Relaxed structures: Pm-3m ThRh3(110) on F-43m NdPdBi(110)

3 cells of ThRh3(110) on 2 of NdPdBi(110), with [1-11] along [001]; the film is strained by −4.2% and −4.2% in the plane and +4.6% along its normal. The learned potential PET-MAD placed the film on the substrate, for up to three pairs of terminations. DFT then relaxed up to 6 Å on each side of the interface, with the rest of the substrate held and the rest of the film rigid, and the same atoms of each slab alone.

The interface (20 Bi, 20 Nd, 20 Pd, 36 Rh and 12 Th atoms), relaxed in r2SCAN+rVV10:
108
Lattice="0 6.7966 0 -9.6118 0 0 0 0 48" pbc="T T F"
Bi -7.207 0.019 6.873
Bi -2.401 0.019 6.873
Nd -7.207 3.409 6.954
Nd -2.402 3.409 6.954
Pd -9.607 5.11 7.151
Pd -4.801 5.11 7.151
Nd -4.806 6.788 9.334
Nd 0 6.788 9.334
Pd -7.21 1.71 9.366
Pd -2.404 1.71 9.366
Bi -4.807 3.364 9.389
Bi -0.001 3.364 9.389
Bi -7.209 0 11.815
Bi -2.403 0 11.815
Nd -7.209 3.398 11.815
Nd -2.403 3.398 11.815
Pd -4.806 5.097 11.815
Pd 0 5.097 11.815
Nd -4.806 0 14.218
Nd 0 0 14.218
Pd -7.209 1.699 14.218
Pd -2.403 1.699 14.218
Bi -4.806 3.398 14.218
Bi 0 3.398 14.218
Bi -7.209 0 16.621
Bi -2.403 0 16.621
Nd -7.209 3.398 16.621
Nd -2.403 3.398 16.621
Pd -4.806 5.097 16.621
Pd 0 5.097 16.621
Nd -4.806 0 19.024
Nd 0 0 19.024
Pd -7.209 1.699 19.024
Pd -2.403 1.699 19.024
Bi -4.806 3.398 19.024
Bi 0 3.398 19.024
Bi -7.209 0 21.427
Bi -2.403 0 21.427
Nd -7.209 3.398 21.427
Nd -2.403 3.398 21.427
Pd -4.806 5.097 21.427
Pd 0 5.097 21.427
Nd -4.806 0 23.83
Nd 0 0 23.83
Pd -7.209 1.699 23.83
Pd -2.403 1.699 23.83
Bi -4.806 3.398 23.83
Bi 0 3.398 23.83
Nd -2.427 3.403 26.178
Pd -4.828 5.072 26.182
Pd -0.038 5.084 26.193
Bi -7.14 6.755 26.184
Bi -2.402 0.043 26.286
Nd -7.323 3.342 26.389
Bi -4.821 3.263 28.448
Nd -9.353 0.245 28.508
Pd -2.401 1.805 28.811
Bi -0.686 4.04 28.902
Nd -4.535 6.523 28.939
Pd -7.31 2.199 29.205
Rh -3.246 4.18 30.452
Rh -1.737 6.338 30.51
Rh -0.063 2.034 30.629
Rh -8.268 4.32 30.606
Rh -6.749 6.669 30.647
Rh -5.056 1.899 30.749
Th -5.79 4.294 31.927
Th -2.556 1.924 32.011
Rh -4.155 6.461 31.989
Rh -7.421 2.06 32.1
Rh -1.007 4.23 32.117
Th -9.017 6.502 32.142
Rh -4.985 2 33.536
Rh -3.399 4.212 33.527
Rh -0.199 1.97 33.591
Rh -8.177 4.249 33.606
Rh -6.578 6.5 33.573
Rh -1.794 6.5 33.588
Th -7.38 1.975 35.093
Rh -2.605 1.972 35.079
Rh -5.781 4.237 35.068
Th -1.002 4.238 35.101
Rh -8.994 6.503 35.117
Th -4.198 6.501 35.065
Rh -4.993 1.977 36.6
Rh -0.189 1.976 36.595
Rh -8.197 4.243 36.6
Rh -3.393 4.242 36.595
Rh -6.597 6.507 36.595
Rh -1.789 6.508 36.6
Rh -7.394 1.976 38.144
Th -2.588 1.979 38.112
Th -5.792 4.244 38.112
Rh -0.986 4.241 38.144
Th -8.996 6.51 38.112
Rh -4.19 6.507 38.144
Rh -5.003 1.96 39.658
Rh -0.174 1.991 39.671
Rh -8.207 4.226 39.658
Rh -3.378 4.257 39.671
Rh -6.582 6.522 39.671
Rh -1.799 6.491 39.658
Rh -2.593 1.973 41.032
Rh -5.797 4.239 41.032
Rh -9.001 6.504 41.032
Th -7.388 1.974 41.117
Th -0.981 4.239 41.117
Th -4.185 6.505 41.117

The strained slab of Pm-3m ThRh3(110) alone (36 Rh and 12 Th atoms), relaxed in r2SCAN+rVV10:
48
Lattice="0 6.7966 0 -9.6118 0 0 0 0 24" pbc="T T F"
Rh -5.052 1.899 6.826
Rh -0.149 2.018 6.83
Rh -8.255 4.165 6.828
Rh -3.356 4.286 6.827
Rh -1.849 6.431 6.828
Rh -6.56 6.552 6.829
Th -2.602 1.96 7.906
Th -5.806 4.224 7.906
Th -9.011 6.489 7.917
Rh -7.408 1.958 8.228
Rh -1 4.225 8.227
Rh -4.205 6.49 8.229
Rh -0.216 1.928 9.598
Rh -4.989 1.991 9.597
Rh -3.42 4.193 9.596
Rh -8.191 4.255 9.599
Rh -6.624 6.459 9.598
Rh -1.786 6.521 9.599
Th -7.408 1.96 11.118
Rh -2.603 1.959 11.077
Rh -5.805 4.225 11.077
Th -1 4.226 11.117
Rh -9.01 6.49 11.079
Th -4.204 6.491 11.12
Rh -5.005 1.96 12.613
Rh -0.201 1.959 12.607
Rh -8.209 4.226 12.613
Rh -3.405 4.225 12.607
Rh -6.609 6.49 12.607
Rh -1.801 6.491 12.613
Th -2.6 1.962 14.125
Th -5.804 4.227 14.125
Th -9.008 6.493 14.125
Rh -7.406 1.959 14.157
Rh -0.998 4.224 14.157
Rh -4.202 6.49 14.157
Rh -5.015 1.943 15.671
Rh -0.186 1.974 15.684
Rh -8.219 4.209 15.671
Rh -3.39 4.24 15.684
Rh -6.594 6.505 15.684
Rh -1.811 6.474 15.671
Rh -2.605 1.956 17.045
Rh -5.809 4.221 17.045
Rh -9.012 6.487 17.045
Th -7.401 1.957 17.13
Th -0.993 4.223 17.13
Th -4.197 6.488 17.13

The interface (20 Bi, 20 Nd, 20 Pd, 36 Rh and 12 Th atoms), relaxed in r2SCAN+rVV10:
108
Lattice="0 6.7966 0 -9.6118 0 0 0 0 48" pbc="T T F"
Bi -7.207 0.019 6.541
Bi -2.401 0.019 6.541
Nd -7.207 3.409 6.622
Nd -2.402 3.409 6.622
Pd -9.607 5.11 6.819
Pd -4.801 5.11 6.819
Pd -7.21 1.71 9.033
Pd -2.404 1.71 9.033
Nd -4.806 6.788 9.002
Nd 0 6.788 9.002
Bi -4.807 3.364 9.057
Bi -0.001 3.364 9.057
Bi -7.209 0 11.483
Bi -2.403 0 11.483
Nd -7.209 3.398 11.483
Nd -2.403 3.398 11.483
Pd -4.806 5.097 11.483
Pd 0 5.097 11.483
Nd -4.806 0 13.886
Nd 0 0 13.886
Pd -7.209 1.699 13.886
Pd -2.403 1.699 13.886
Bi -4.806 3.398 13.886
Bi 0 3.398 13.886
Bi -7.209 0 16.289
Bi -2.403 0 16.289
Nd -7.209 3.398 16.289
Nd -2.403 3.398 16.289
Pd -4.806 5.097 16.289
Pd 0 5.097 16.289
Nd -4.806 0 18.692
Nd 0 0 18.692
Pd -7.209 1.699 18.692
Pd -2.403 1.699 18.692
Bi -4.806 3.398 18.692
Bi 0 3.398 18.692
Bi -7.209 0 21.095
Bi -2.403 0 21.095
Nd -7.209 3.398 21.095
Nd -2.403 3.398 21.095
Pd -4.806 5.097 21.095
Pd 0 5.097 21.095
Nd -4.806 0 23.498
Nd 0 0 23.498
Pd -7.209 1.699 23.498
Pd -2.403 1.699 23.498
Bi -4.806 3.398 23.498
Bi 0 3.398 23.498
Pd -9.596 5.04 25.82
Pd -4.767 5.101 25.812
Nd -2.423 3.345 25.919
Bi -2.354 6.726 25.948
Bi -7.239 6.771 25.879
Nd -7.133 3.371 25.986
Bi -0.006 3.185 28.11
Nd -4.936 6.716 28.227
Pd -2.292 1.5 28.313
Pd -7.306 1.558 28.3
Bi -4.515 3.343 28.517
Nd -9.476 6.381 28.49
Rh -7.025 4.273 29.16
Rh -1.887 3.8 30.018
Rh -5.715 1.605 30.522
Rh -7.667 6.607 30.699
Th -2.116 0.675 31.222
Th -8.353 2.842 31.179
Rh -0.329 5.33 31.307
Th -5.395 5.23 31.36
Rh -3.736 2.902 31.459
Rh -2.875 5.217 32.637
Rh -1.228 2.949 32.654
Rh -9.288 0.694 32.757
Rh -4.461 0.677 32.806
Rh -6.056 2.952 32.912
Rh -7.733 5.143 32.91
Rh -2.071 0.684 34.249
Th -6.891 0.669 34.293
Rh -8.52 2.908 34.296
Rh -5.251 5.238 34.315
Th -0.513 5.21 34.339
Th -3.629 2.957 34.371
Rh -9.293 0.69 35.844
Rh -4.484 0.692 35.846
Rh -6.089 2.956 35.844
Rh -1.28 2.957 35.846
Rh -7.688 5.223 35.846
Rh -2.885 5.221 35.844
Th -2.08 0.692 37.332
Th -8.488 2.958 37.332
Th -5.285 5.223 37.332
Rh -6.885 0.689 37.378
Rh -3.681 2.955 37.378
Rh -0.477 5.22 37.378
Rh -9.267 0.659 38.79
Rh -4.51 0.728 38.844
Rh -6.063 2.925 38.79
Rh -1.306 2.994 38.844
Rh -2.859 5.191 38.79
Rh -7.714 5.259 38.844
Rh -2.072 0.684 40.214
Rh -8.48 2.95 40.214
Rh -5.276 5.215 40.214
Th -6.788 0.551 40.599
Th -3.584 2.816 40.599
Th -0.38 5.082 40.599
Rh -9.372 0.816 41.45
Rh -6.168 3.082 41.45
Rh -2.964 5.347 41.45

The strained slab of Pm-3m ThRh3(110) alone (36 Rh and 12 Th atoms), relaxed in r2SCAN+rVV10:
48
Lattice="0 6.7966 0 -9.6118 0 0 0 0 25.6" pbc="T T F"
Rh -6.963 4.198 6.761
Rh -1.477 3.151 7.505
Rh -5.966 1.613 8.047
Rh -7.644 6.447 8.115
Th -1.913 0.574 8.429
Th -8.379 2.723 8.377
Th -5.242 5.128 8.409
Rh -3.706 2.8 8.704
Rh -0.289 5.136 8.678
Rh -2.833 5.149 9.848
Rh -4.389 0.581 9.994
Rh -9.228 0.577 10.085
Rh -1.171 2.819 10.092
Rh -6.005 2.934 10.216
Rh -7.634 5.034 10.216
Th -6.795 0.58 11.542
Rh -2.041 0.562 11.517
Rh -5.146 5.167 11.525
Rh -8.445 2.82 11.574
Th -3.582 2.86 11.628
Th -0.457 5.118 11.638
Rh -9.228 0.596 13.114
Rh -4.419 0.597 13.116
Rh -6.024 2.861 13.114
Rh -1.215 2.863 13.116
Rh -7.623 5.128 13.116
Rh -2.821 5.127 13.114
Rh -6.82 0.595 14.648
Th -2.016 0.598 14.602
Th -8.424 2.863 14.602
Rh -3.616 2.86 14.648
Th -5.22 5.129 14.602
Rh -0.412 5.126 14.648
Rh -9.202 0.565 16.06
Rh -4.446 0.634 16.113
Rh -5.998 2.831 16.06
Rh -1.242 2.9 16.113
Rh -2.794 5.096 16.06
Rh -7.65 5.165 16.113
Rh -2.007 0.59 17.483
Rh -8.415 2.856 17.483
Rh -5.211 5.121 17.483
Th -6.723 0.457 17.869
Th -3.519 2.722 17.869
Th -0.316 4.987 17.869
Rh -9.308 0.722 18.72
Rh -6.104 2.987 18.72
Rh -2.9 5.253 18.72

The interface (20 Bi, 20 Nd, 20 Pd, 36 Rh and 12 Th atoms), relaxed in r2SCAN+rVV10:
108
Lattice="0 6.7966 0 -9.6118 0 0 0 0 48" pbc="T T F"
Bi -7.207 0.019 6.677
Bi -2.401 0.019 6.677
Nd -7.207 3.409 6.759
Nd -2.402 3.409 6.759
Pd -9.607 5.11 6.955
Pd -4.801 5.11 6.955
Nd -4.806 6.788 9.138
Nd 0 6.788 9.138
Pd -7.21 1.71 9.17
Pd -2.404 1.71 9.17
Bi -4.807 3.364 9.193
Bi -0.001 3.364 9.193
Bi -7.209 0 11.62
Bi -2.403 0 11.62
Nd -7.209 3.398 11.62
Nd -2.403 3.398 11.62
Pd -4.806 5.097 11.62
Pd 0 5.097 11.62
Nd -4.806 0 14.022
Nd 0 0 14.022
Pd -7.209 1.699 14.022
Pd -2.403 1.699 14.022
Bi -4.806 3.398 14.022
Bi 0 3.398 14.022
Bi -7.209 0 16.425
Bi -2.403 0 16.425
Nd -7.209 3.398 16.425
Nd -2.403 3.398 16.425
Pd -4.806 5.097 16.425
Pd 0 5.097 16.425
Nd -4.806 0 18.828
Nd 0 0 18.828
Pd -7.209 1.699 18.828
Pd -2.403 1.699 18.828
Bi -4.806 3.398 18.828
Bi 0 3.398 18.828
Bi -7.209 0 21.231
Bi -2.403 0 21.231
Nd -7.209 3.398 21.231
Nd -2.403 3.398 21.231
Pd -4.806 5.097 21.231
Pd 0 5.097 21.231
Nd -4.806 0 23.634
Nd 0 0 23.634
Pd -7.209 1.699 23.634
Pd -2.403 1.699 23.634
Bi -4.806 3.398 23.634
Bi 0 3.398 23.634
Pd -4.813 5.087 25.95
Nd -2.408 3.339 26.031
Pd -0.009 5.128 25.956
Bi -7.198 6.726 25.961
Nd -7.244 3.307 26.142
Bi -2.411 6.748 26.14
Bi -4.754 3.482 28.278
Nd -9.286 0.288 28.413
Bi -0.189 3.618 28.388
Nd -5.129 6.769 28.539
Pd -2.443 1.449 28.574
Pd -7.251 2.256 29.32
Rh -2.402 3.589 30.231
Rh -0.16 2.077 30.79
Th -8.07 4.521 31.014
Th -2.103 6.401 30.977
Rh -6.486 6.788 30.985
Th -4.834 2.433 31.248
Rh -9.084 6.712 32.197
Rh -7.416 2.214 32.373
Rh -0.962 4.401 32.411
Rh -2.459 2.093 32.478
Rh -4.212 6.75 32.522
Rh -5.788 4.547 32.59
Th -0.123 2.16 33.998
Th -3.325 4.446 34.025
Rh -8.215 4.488 34.01
Rh -1.707 6.676 33.955
Th -6.656 6.768 34.041
Rh -4.979 2.205 34.077
Rh -7.378 2.213 35.532
Rh -2.549 2.165 35.489
Rh -0.945 4.441 35.524
Rh -5.777 4.473 35.517
Rh -8.995 6.721 35.548
Rh -4.161 6.723 35.497
Th -4.972 2.19 37.047
Rh -0.166 2.19 37.046
Th -8.176 4.455 37.047
Rh -3.37 4.455 37.046
Rh -6.574 6.721 37.046
Th -1.768 6.721 37.047
Rh -7.393 2.167 38.513
Rh -2.554 2.213 38.517
Rh -0.985 4.433 38.513
Rh -5.758 4.478 38.517
Rh -8.962 6.744 38.517
Rh -4.189 6.698 38.513
Rh -4.971 2.187 39.919
Rh -8.175 4.453 39.919
Rh -1.767 6.718 39.919
Th -0.169 2.184 40.222
Th -3.373 4.449 40.222
Th -6.577 6.715 40.222
Rh -4.112 0.002 41.289
Rh -2.625 2.104 41.298
Rh -7.316 2.268 41.289
Rh -5.829 4.369 41.298
Rh -0.908 4.533 41.289
Rh -9.033 6.635 41.298

The strained slab of Pm-3m ThRh3(110) alone (36 Rh and 12 Th atoms), relaxed in r2SCAN+rVV10:
48
Lattice="0 6.7966 0 -9.6118 0 0 0 0 24" pbc="T T F"
Th -4.973 2.193 6.857
Th -8.177 4.459 6.857
Th -1.769 6.725 6.857
Rh -0.168 2.192 6.956
Rh -3.371 4.458 6.956
Rh -6.576 6.724 6.956
Rh -7.368 2.2 8.256
Rh -2.579 2.185 8.257
Rh -5.783 4.451 8.256
Rh -0.96 4.466 8.256
Rh -8.987 6.716 8.257
Rh -4.165 6.731 8.255
Rh -4.974 2.193 9.789
Rh -8.177 4.458 9.789
Rh -1.77 6.724 9.789
Th -0.168 2.193 9.873
Th -3.372 4.459 9.873
Th -6.575 6.724 9.873
Rh -7.365 2.203 11.357
Rh -2.581 2.185 11.358
Rh -5.785 4.45 11.358
Rh -0.958 4.468 11.357
Rh -8.989 6.716 11.357
Rh -4.162 6.734 11.358
Th -4.973 2.194 12.879
Rh -0.167 2.194 12.878
Th -8.177 4.46 12.879
Rh -3.371 4.46 12.878
Rh -6.575 6.725 12.878
Th -1.769 6.725 12.879
Rh -7.394 2.171 14.345
Rh -2.556 2.217 14.349
Rh -0.986 4.437 14.345
Rh -5.76 4.482 14.349
Rh -8.964 6.748 14.349
Rh -4.19 6.702 14.345
Rh -4.973 2.192 15.751
Rh -8.177 4.457 15.751
Rh -1.769 6.723 15.751
Th -0.171 2.188 16.055
Th -3.375 4.454 16.055
Th -6.578 6.719 16.055
Rh -4.113 0.006 17.121
Rh -2.626 2.108 17.13
Rh -7.317 2.272 17.121
Rh -5.83 4.373 17.13
Rh -0.909 4.537 17.121
Rh -9.034 6.639 17.13
